Relaxed crystal structures

BaCu2SnS4 (P3121), relaxed in r2SCAN:
{"group": "P3_121", "cell": {"a": 6.39, "c": 15.715}, "sites": [["Ba", "3a", 0.4262, 0, "1/3"], ["Cu", "6c", 0.0634, 0.4316, 0.4213], ["Sn", "3b", 0.2944, 0, "5/6"], ["S", "6c", 0.06, 0.5581, 0.0469], ["S", "6c", 0.1124, 0.765, 0.502]]}

NaCu2NbS4 (P-42m), relaxed in r2SCAN:
{"group": "P-42m", "cell": {"a": 5.511, "c": 6.851}, "sites": [["Nb", "1a", 0, 0, 0], ["Na", "1c", 0, 0, 0.5], ["Cu", "2e", 0.5, 0, 0], ["S", "4n", 0.2449, 0.2449, 0.1885]]}

NaCu2NbS4 (Ama2), relaxed in r2SCAN:
{"group": "Ama2", "cell": {"a": 7.522, "b": 18.361, "c": 5.54}, "sites": [["Nb", "4b", 0.25, 0.1104, 0], ["Cu", "4a", 0, 0, -0.0163], ["Cu", "4b", 0.25, 0.103, 0.4981], ["S", "4b", 0.25, 0.0042, 0.2329], ["S", "4b", 0.25, 0.2065, 0.2585], ["S", "8c", 1.0044, 0.1039, 0.751], ["Na", "4b", 0.25, 0.3288, 0.5674]]}

LiCu2NbS4 (P-42m), relaxed in r2SCAN:
{"group": "P-42m", "cell": {"a": 5.489, "c": 6.037}, "sites": [["Nb", "1a", 0, 0, 0], ["Li", "1c", 0, 0, 0.5], ["Cu", "2e", 0.5, 0, 0], ["S", "4n", 0.2431, 0.2431, 0.2179]]}

LiCu2TaS4 (P-42m), relaxed in r2SCAN:
{"group": "P-42m", "cell": {"a": 5.494, "c": 6.047}, "sites": [["Ta", "1a", 0, 0, 0], ["Li", "1c", 0, 0, 0.5], ["Cu", "2e", 0.5, 0, 0], ["S", "4n", 0.2417, 0.2417, 0.2181]]}

LiCu2VS4 (P-42m), relaxed in r2SCAN:
{"group": "P-42m", "cell": {"a": 5.361, "c": 5.94}, "sites": [["V", "1a", 0, 0, 0], ["Li", "1c", 0, 0, 0.5], ["Cu", "2e", 0.5, 0, 0], ["S", "4n", 0.2345, 0.2345, 0.2145]]}

NaCu2VS4 (P-42m), relaxed in r2SCAN:
{"group": "P-42m", "cell": {"a": 5.378, "c": 6.82}, "sites": [["V", "1a", 0, 0, 0], ["Na", "1c", 0, 0, 0.5], ["Cu", "2e", 0.5, 0, 0], ["S", "4n", 0.2355, 0.2355, 0.1849]]}

LiCu2VS4 (Fmm2), relaxed in r2SCAN:
{"group": "Fmm2", "cell": {"a": 7.54, "b": 7.661, "c": 11.133}, "sites": [["V", "4a", 0, 0, 0], ["Li", "4a", 0, 0, 0.2688], ["Cu", "8b", 0.25, 0.25, 0.0041], ["S", "8d", 0.2346, 0, 0.116], ["S", "8c", 0, 0.2314, 0.8875]]}

LiCu2VS4 (P-42m), relaxed in PBEsol:
{"group": "P-42m", "cell": {"a": 5.309, "c": 11.277}, "sites": [["Li", "1a", 0, 0, 0], ["Li", "1b", 0.5, 0.5, 0.5], ["V", "2g", 0, 0, 0.2626], ["Cu", "4m", 0, 0.5, 0.2608], ["S", "4n", 0.2348, 0.2348, 0.3742], ["S", "4n", 0.2358, 0.2358, 0.8512]]}

LiCu2VS4 (P-42m), relaxed in r2SCAN:
{"group": "P-42m", "cell": {"a": 5.364, "c": 17.313}, "sites": [["V", "1a", 0, 0, 0], ["Cu", "2e", 0.5, 0, 0], ["S", "4n", 0.2344, 0.2344, 0.0736], ["Li", "2g", 0, 0, 0.1715], ["V", "2g", 0, 0, 0.3441], ["Cu", "4m", 0, 0.5, 0.3422], ["S", "4n", 0.233, 0.233, 0.7307], ["S", "4n", 0.2348, 0.2348, 0.4161], ["Li", "1b", 0.5, 0.5, 0.5]]}
